Relaxed surfaces of BiSc3S6 (P21/m)

Miller indices refer to the conventional cell with roughly a = 10.8 Å, b = 3.8 Å, c = 10.9 Å, beta = 109.6°. A slab's termination, or an adsorbate's site, needn't be the most stable one. Unless it was free, the lattice is the bulk crystal's, which may come from another functional.

A (10-1) slab (4 Bi, 24 S and 12 Sc atoms), relaxed in r2SCAN+rVV10:
40
Lattice="3.7961 0 0 0 12.4145 0 0 0 31.6489" pbc="T T F"
S 2.847 9 7.202
S 0.949 11.992 7.871
Sc 0.949 7.59 8.181
S 2.847 5.892 8.466
Bi 2.847 1.388 8.57
Sc 2.847 10.402 9.195
S 0.949 3.126 9.883
S 0.949 9.073 10.181
Sc 2.847 4.822 10.67
S 2.847 0.21 10.852
S 0.949 6.09 11.829
Sc 0.949 1.649 12.024
S 2.847 10 12.736
S 2.847 3.187 12.754
Sc 0.949 8.446 13.064
S 0.949 0.413 14.309
Bi 0.949 4.906 14.444
S 2.847 6.901 14.506
Sc 2.847 11.151 14.954
S 0.949 9.464 15.517
S 2.847 3.223 16.132
Sc 0.949 1.536 16.695
S 0.949 5.786 17.143
Bi 2.847 7.781 17.205
S 2.847 12.274 17.34
Sc 2.847 4.241 18.585
S 0.949 2.687 18.913
S 0.949 9.5 18.895
Sc 2.847 11.038 19.625
S 2.847 6.597 19.82
S 0.949 0.063 20.797
Sc 0.949 7.866 20.979
S 2.847 3.614 21.468
S 2.847 9.562 21.766
Sc 0.949 2.285 22.454
Bi 0.949 11.299 23.079
S 0.949 6.796 23.182
Sc 2.847 5.097 23.468
S 2.847 0.695 23.778
S 0.949 3.687 24.447

A (20-1) slab (4 Bi, 24 S and 12 Sc atoms), relaxed in r2SCAN+rVV10 with the first 18 atoms held:
40
Lattice="3.7961 0 0 0 20.7221 0 0 0 24.2191" pbc="T T F"
S 2.847 1.987 10.274
Sc 2.847 20.105 10.294
S 0.949 12.14 10.387
Sc 0.949 3.642 10.712
S 2.847 9.415 10.656
S 2.847 5.395 10.77
S 2.847 15.453 10.927
S 0.949 18.788 11.3
Bi 0.949 7.593 11.494
Bi 2.847 11.376 12.725
S 2.847 0.18 12.919
S 0.949 3.515 13.292
S 0.949 13.573 13.449
Sc 2.847 15.327 13.507
S 0.949 9.553 13.563
S 2.847 6.828 13.832
S 0.949 16.981 13.945
Sc 0.949 19.586 13.925
S 2.847 11.309 7.573
Bi 2.847 1.788 7.695
S 0.949 0.003 8.033
S 0.949 4.202 8.026
S 0.949 14.771 8.014
Sc 2.847 5.929 8.377
S 0.949 7.601 8.358
S 2.847 18.16 8.595
Sc 0.949 10.284 8.738
Sc 2.847 13.55 9.066
Sc 0.949 16.8 9.562
Sc 2.847 2.169 14.657
Sc 0.949 5.419 15.153
Sc 2.847 8.684 15.481
S 0.949 0.808 15.624
Sc 0.949 13.039 15.842
S 2.847 11.368 15.861
S 2.847 4.197 16.205
S 2.847 14.766 16.193
S 2.847 18.965 16.186
Bi 0.949 17.18 16.524
S 0.949 7.659 16.646

A (30-1) slab (6 Bi, 36 S and 18 Sc atoms), relaxed in r2SCAN+rVV10 with the first 20 atoms held:
60
Lattice="3.7961 0 0 0 30.6635 0 0 0 24.8708" pbc="T T F"
S 2.847 7.931 11.025
S 2.847 20.183 11.015
S 0.949 4.574 11.062
S 2.847 1.224 11.268
S 2.847 16.242 11.82
S 2.847 12.8 11.917
Sc 0.949 14.505 12.064
Bi 0.949 18.531 12.154
Sc 0.949 6.833 12.398
Sc 2.847 10.238 12.385
Sc 0.949 0.1 12.486
Sc 2.847 3.505 12.473
Bi 2.847 22.47 12.717
Sc 2.847 26.496 12.807
S 0.949 28.202 12.954
S 0.949 24.759 13.051
S 0.949 9.114 13.602
S 0.949 2.407 13.846
S 2.847 5.764 13.809
S 0.949 20.819 13.856
S 2.847 9.67 7.502
S 2.847 28.582 7.524
S 0.949 25.067 7.613
S 2.847 21.641 7.789
S 2.847 5.782 7.983
S 2.847 2.382 8.123
Sc 0.949 4.103 8.505
Bi 0.949 8.121 8.62
Sc 0.949 27.355 8.706
Sc 2.847 24.072 8.88
Sc 2.847 30.627 8.97
S 0.949 17.978 9.078
Sc 0.949 20.769 9.086
Bi 2.847 12.025 9.276
S 0.949 14.509 9.268
Sc 2.847 16.309 9.358
S 0.949 29.55 10.149
S 0.949 10.464 10.322
S 2.847 26.297 10.34
S 0.949 22.9 10.469
S 2.847 18.101 14.402
S 0.949 14.704 14.53
S 2.847 30.537 14.548
S 2.847 11.451 14.722
Sc 0.949 24.693 15.513
S 2.847 26.492 15.603
Bi 0.949 28.977 15.595
Sc 2.847 20.233 15.785
S 2.847 23.023 15.793
Sc 0.949 10.375 15.901
Sc 0.949 16.93 15.99
Sc 2.847 13.646 16.165
Bi 2.847 2.217 16.251
Sc 2.847 6.235 16.366
S 0.949 7.956 16.747
S 0.949 4.556 16.888
S 0.949 19.361 17.082
S 0.949 12.419 17.347
S 2.847 15.934 17.258
S 0.949 0.668 17.368

A (100) slab (4 Bi, 24 S and 12 Sc atoms), relaxed in r2SCAN+rVV10 with the first 21 atoms held:
40
Lattice="3.7961 0 0 0 10.8526 0 0 0 34.2891" pbc="T T F"
S 0.949 1.483 11.93
S 0.949 7.444 12.686
Sc 2.847 5.785 13.108
S 2.847 10.086 13.489
S 0.949 4.224 13.909
Bi 2.847 1.952 14.345
Bi 0.949 8.9 15.107
S 2.847 6.628 15.543
S 0.949 0.767 15.963
Sc 0.949 5.067 16.345
S 2.847 3.409 16.766
S 2.847 9.369 17.523
Sc 2.847 1.142 18.05
S 0.949 6.211 18.661
Sc 0.949 8.784 19.18
S 0.949 0.481 19.569
S 2.847 3.115 19.956
Sc 2.847 5.665 20.345
S 2.847 8.238 20.864
Sc 0.949 2.454 21.475
S 0.949 5.079 22.002
S 2.847 5.965 7.41
Sc 2.847 8.12 8.492
S 0.949 2.612 8.566
Sc 0.949 5.056 8.964
S 0.949 7.577 9.81
S 2.847 10.372 9.761
Sc 2.847 2.165 10.18
S 2.847 4.671 10.759
Sc 0.949 9.786 11.433
S 0.949 0.111 22.722
Sc 2.847 9.293 23.204
S 2.847 2.812 23.525
S 0.949 7.766 23.978
Bi 2.847 5.355 24.915
Bi 0.949 1.557 24.979
S 2.847 10.291 25.778
S 0.949 4.137 26.267
Sc 0.949 8.53 26.283
S 2.847 7.12 27.061

A (001) slab (4 Bi, 24 S and 12 Sc atoms), relaxed in r2SCAN+rVV10:
40
Lattice="3.7961 0 0 0 10.6955 0 0 0 35.2584" pbc="T T F"
S 2.847 3.57 7.507
Sc 2.847 6.1 8.016
S 0.949 7.587 8.172
Bi 0.949 3.099 9.401
S 0.949 0.51 9.737
S 2.847 5.646 10.32
Sc 0.949 7.189 10.903
Sc 2.847 0.427 11.52
S 2.847 2.936 11.678
S 2.847 8.595 11.936
S 0.949 5.805 13.161
S 0.949 0.631 13.333
Sc 0.949 3.191 13.413
Sc 2.847 7.199 14.22
S 2.847 3.065 15.101
S 0.949 8.579 15.3
Bi 2.847 0.295 15.632
S 2.847 5.978 16.467
S 0.949 1.417 17.316
Sc 0.949 7.205 17.589
Sc 2.847 3.491 17.669
S 2.847 9.279 17.943
S 0.949 4.718 18.792
Bi 0.949 10.4 19.626
S 2.847 2.116 19.958
S 0.949 7.63 20.157
Sc 0.949 3.496 21.039
Sc 2.847 7.505 21.845
S 2.847 10.065 21.926
S 2.847 4.891 22.097
S 0.949 2.101 23.322
S 0.949 7.76 23.58
Sc 0.949 10.269 23.739
Sc 2.847 3.507 24.356
S 0.949 5.05 24.938
S 2.847 10.185 25.522
Bi 2.847 7.596 25.857
S 2.847 3.109 27.087
Sc 0.949 4.596 27.242
S 0.949 7.125 27.752

A (20-1) slab (6 Bi, 36 S and 18 Sc atoms), relaxed in r2SCAN+rVV10 with the first 24 atoms held:
60
Lattice="3.7961 0 0 0 20.7221 0 0 0 29.4944" pbc="T T F"
S 0.949 18.788 11.3
Bi 0.949 7.593 11.494
Bi 2.847 11.376 12.725
S 2.847 0.18 12.919
S 0.949 3.515 13.292
S 0.949 13.573 13.449
Sc 2.847 15.327 13.507
S 0.949 9.553 13.563
S 2.847 6.828 13.832
S 0.949 16.981 13.945
Sc 0.949 19.586 13.925
Sc 2.847 2.219 14.498
Sc 0.949 5.511 14.996
S 2.847 11.472 15.549
Sc 2.847 8.867 15.569
S 0.949 0.902 15.662
S 2.847 18.9 15.931
Sc 0.949 13.126 15.987
S 2.847 14.879 16.046
S 2.847 4.215 16.203
S 0.949 7.55 16.576
Bi 0.949 17.077 16.769
Bi 2.847 0.138 18.001
S 2.847 9.664 18.194
Bi 2.847 1.687 7.639
S 2.847 11.246 7.633
S 0.949 20.611 7.881
S 0.949 4.119 8.04
S 0.949 14.649 8.049
Sc 2.847 5.857 8.39
S 0.949 7.522 8.366
S 2.847 17.932 8.519
Sc 0.949 10.245 8.803
Sc 2.847 13.467 9.148
Sc 0.949 16.614 9.622
Sc 2.847 19.772 10.112
S 2.847 1.829 10.206
S 0.949 12.081 10.499
Sc 0.949 3.56 10.678
S 2.847 9.309 10.683
S 2.847 5.276 10.777
S 2.847 15.385 10.963
S 0.949 13.068 18.531
S 0.949 2.454 18.718
Sc 2.847 4.17 18.817
S 0.949 19.144 18.811
S 2.847 16.371 18.996
S 0.949 5.902 19.288
Sc 0.949 8.681 19.382
Sc 2.847 11.838 19.873
Sc 0.949 14.986 20.347
Sc 2.847 18.207 20.692
S 0.949 10.521 20.976
S 2.847 0.208 21.129
Sc 0.949 1.874 21.105
S 2.847 13.803 21.446
S 2.847 3.612 21.454
S 2.847 7.841 21.613
Bi 0.949 6.044 21.856
S 0.949 17.207 21.862

A (30-1) slab (10 Bi, 60 S and 30 Sc atoms), relaxed in r2SCAN+rVV10 with the first 40 atoms held:
100
Lattice="3.7961 0 0 0 30.6635 0 0 0 32.0009" pbc="T T F"
Sc 0.949 0.1 12.486
Sc 2.847 3.505 12.473
Bi 2.847 22.47 12.717
Sc 2.847 26.496 12.807
S 0.949 28.202 12.954
S 0.949 24.759 13.051
S 0.949 9.114 13.602
S 0.949 2.407 13.846
S 2.847 5.764 13.809
S 0.949 20.819 13.856
S 0.949 14.824 14.627
S 2.847 18.181 14.59
S 2.847 30.433 14.58
S 2.847 11.475 14.833
S 2.847 26.493 15.385
S 2.847 23.05 15.482
Sc 0.949 24.755 15.629
Bi 0.949 28.782 15.719
Sc 2.847 20.488 15.95
Sc 2.847 13.755 16.038
Sc 0.949 17.083 15.963
Sc 0.949 10.351 16.051
Bi 2.847 2.057 16.282
Sc 2.847 6.083 16.372
S 0.949 7.788 16.519
S 0.949 4.346 16.616
S 0.949 19.364 17.168
S 0.949 0.405 17.421
S 0.949 12.658 17.411
S 2.847 16.014 17.374
S 2.847 10.02 18.145
S 0.949 25.075 18.192
S 2.847 28.431 18.155
S 2.847 21.725 18.398
S 2.847 6.079 18.95
S 2.847 2.637 19.047
Sc 0.949 4.342 19.194
Bi 0.949 8.369 19.284
Sc 2.847 0.075 19.515
Sc 0.949 27.334 19.528
S 2.847 9.602 7.494
S 2.847 28.605 7.529
S 0.949 25.033 7.581
S 2.847 21.569 7.768
S 2.847 5.813 7.94
S 2.847 2.409 8.109
Sc 0.949 4.077 8.48
Bi 0.949 8.012 8.642
Sc 0.949 27.332 8.701
Sc 2.847 24.071 8.868
S 0.949 17.95 9.035
Sc 0.949 20.721 9.047
Sc 2.847 30.618 8.99
Bi 2.847 11.858 9.178
S 0.949 14.482 9.279
Sc 2.847 16.309 9.333
S 0.949 29.561 10.153
S 0.949 10.394 10.314
S 2.847 26.271 10.274
S 0.949 22.825 10.441
S 0.949 4.585 11.011
S 2.847 7.911 11.042
S 2.847 20.114 11.086
S 2.847 1.287 11.301
S 2.847 12.737 11.83
S 2.847 16.189 11.794
Sc 0.949 14.463 11.943
Bi 0.949 18.634 12.281
Sc 0.949 6.764 12.402
Sc 2.847 10.195 12.446
Sc 0.949 20.644 19.555
Sc 2.847 24.075 19.599
Bi 2.847 12.205 19.72
Sc 2.847 16.375 20.058
S 0.949 14.649 20.207
S 0.949 18.102 20.171
S 0.949 29.551 20.7
S 0.949 10.725 20.915
S 0.949 22.927 20.958
S 2.847 26.254 20.99
S 2.847 8.014 21.56
S 0.949 4.568 21.727
S 2.847 20.445 21.687
S 2.847 1.278 21.848
Sc 0.949 14.529 22.668
S 2.847 16.357 22.721
Bi 0.949 18.981 22.823
Sc 0.949 0.221 23.011
Sc 2.847 10.117 22.954
S 2.847 12.888 22.965
Sc 0.949 6.768 23.133
Sc 2.847 3.507 23.3
Bi 2.847 22.827 23.359
Sc 2.847 26.762 23.521
S 0.949 28.43 23.892
S 0.949 25.025 24.061
S 0.949 9.27 24.233
S 2.847 5.805 24.419
S 0.949 2.234 24.472
S 0.949 21.237 24.507
